Relaxed crystal structures

ZrCo4Si2 (P42/mnm), relaxed in r2SCAN:
{"group": "P4_2/mnm", "cell": {"a": 6.867, "c": 3.751}, "sites": [["Zr", "2b", 0, 0, 0.5], ["Co", "8i", 0.3485, 0.9081, 0], ["Si", "4f", 0.2153, 0.2153, 0]]}

Co2NbSi (Fm-3m), relaxed in r2SCAN:
{"group": "Fm-3m", "cell": {"a": 5.857}, "sites": [["Co", "8c", 0.25, 0.25, 0.25], ["Nb", "4a", 0, 0, 0], ["Si", "4b", 0.5, 0.5, 0.5]]}

TiCo5Si2 (P4/mmm), relaxed in r2SCAN:
{"group": "P4/mmm", "cell": {"a": 3.994, "c": 5.602}, "sites": [["Ti", "1a", 0, 0, 0], ["Si", "1c", 0.5, 0.5, 0], ["Si", "1b", 0, 0, 0.5], ["Co", "1d", 0.5, 0.5, 0.5], ["Co", "4i", 0, 0.5, 0.2551]]}
